Relaxed crystal structures

Mn10Pb3Sn3 (P-62m), relaxed in r2SCAN:
{"group": "P-62m", "cell": {"a": 8.173, "c": 5.502}, "sites": [["Mn", "3f", 0.2097, 0, 0], ["Mn", "3g", 0.7925, 0, 0.5], ["Mn", "4h", "1/3", "2/3", 0.2559], ["Pb", "3f", 0.6042, 0, 0], ["Sn", "3g", 0.389, 0, 0.5]]}

Mn10Sn3Si3 (P-62m), relaxed in r2SCAN:
{"group": "P-62m", "cell": {"a": 7.388, "c": 5.097}, "sites": [["Mn", "3f", 0.2292, 0, 0], ["Mn", "3g", 0.7605, 0, 0.5], ["Mn", "4h", "1/3", "2/3", 0.2668], ["Sn", "3f", 0.5952, 0, 0], ["Si", "3g", 0.3905, 0, 0.5]]}

Mn10Sn3Ge3 (P-62m), relaxed in r2SCAN:
{"group": "P-62m", "cell": {"a": 7.554, "c": 5.191}, "sites": [["Mn", "3f", 0.2327, 0, 0], ["Mn", "3g", 0.7735, 0, 0.5], ["Mn", "4h", "1/3", "2/3", 0.2391], ["Ge", "3f", 0.6113, 0, 0], ["Sn", "3g", 0.4012, 0, 0.5]]}

Mn10Pb3Si3 (Cm), relaxed in r2SCAN:
{"group": "Cm", "cell": {"a": 7.491, "b": 11.881, "c": 6.195, "beta": 91.91}, "sites": [["Mn", "2a", 0, 0, 0], ["Mn", "2a", 0.2373, 0, 0.3166], ["Mn", "4b", 0.0634, 0.1171, 0.6184], ["Mn", "4b", 0.2928, 0.3738, 0.2733], ["Mn", "4b", 0.4243, 0.1783, 0.483], ["Mn", "4b", 0.4346, 0.1757, 0.0532], ["Pb", "2a", 0.3578, 0, 0.7766], ["Pb", "4b", 0.2329, 0.3362, 0.7705], ["Si", "2a", 0.5446, 0, 0.2701], ["Si", "4b", 0.1205, 0.184, 0.2481]]}

Mn10Si3Sb3 (P-62m), relaxed in r2SCAN:
{"group": "P-62m", "cell": {"a": 7.38, "c": 5.085}, "sites": [["Mn", "3f", 0.2276, 0, 0], ["Mn", "3g", 0.7556, 0, 0.5], ["Mn", "4h", "1/3", "2/3", 0.2678], ["Sb", "3f", 0.5947, 0, 0], ["Si", "3g", 0.388, 0, 0.5]]}
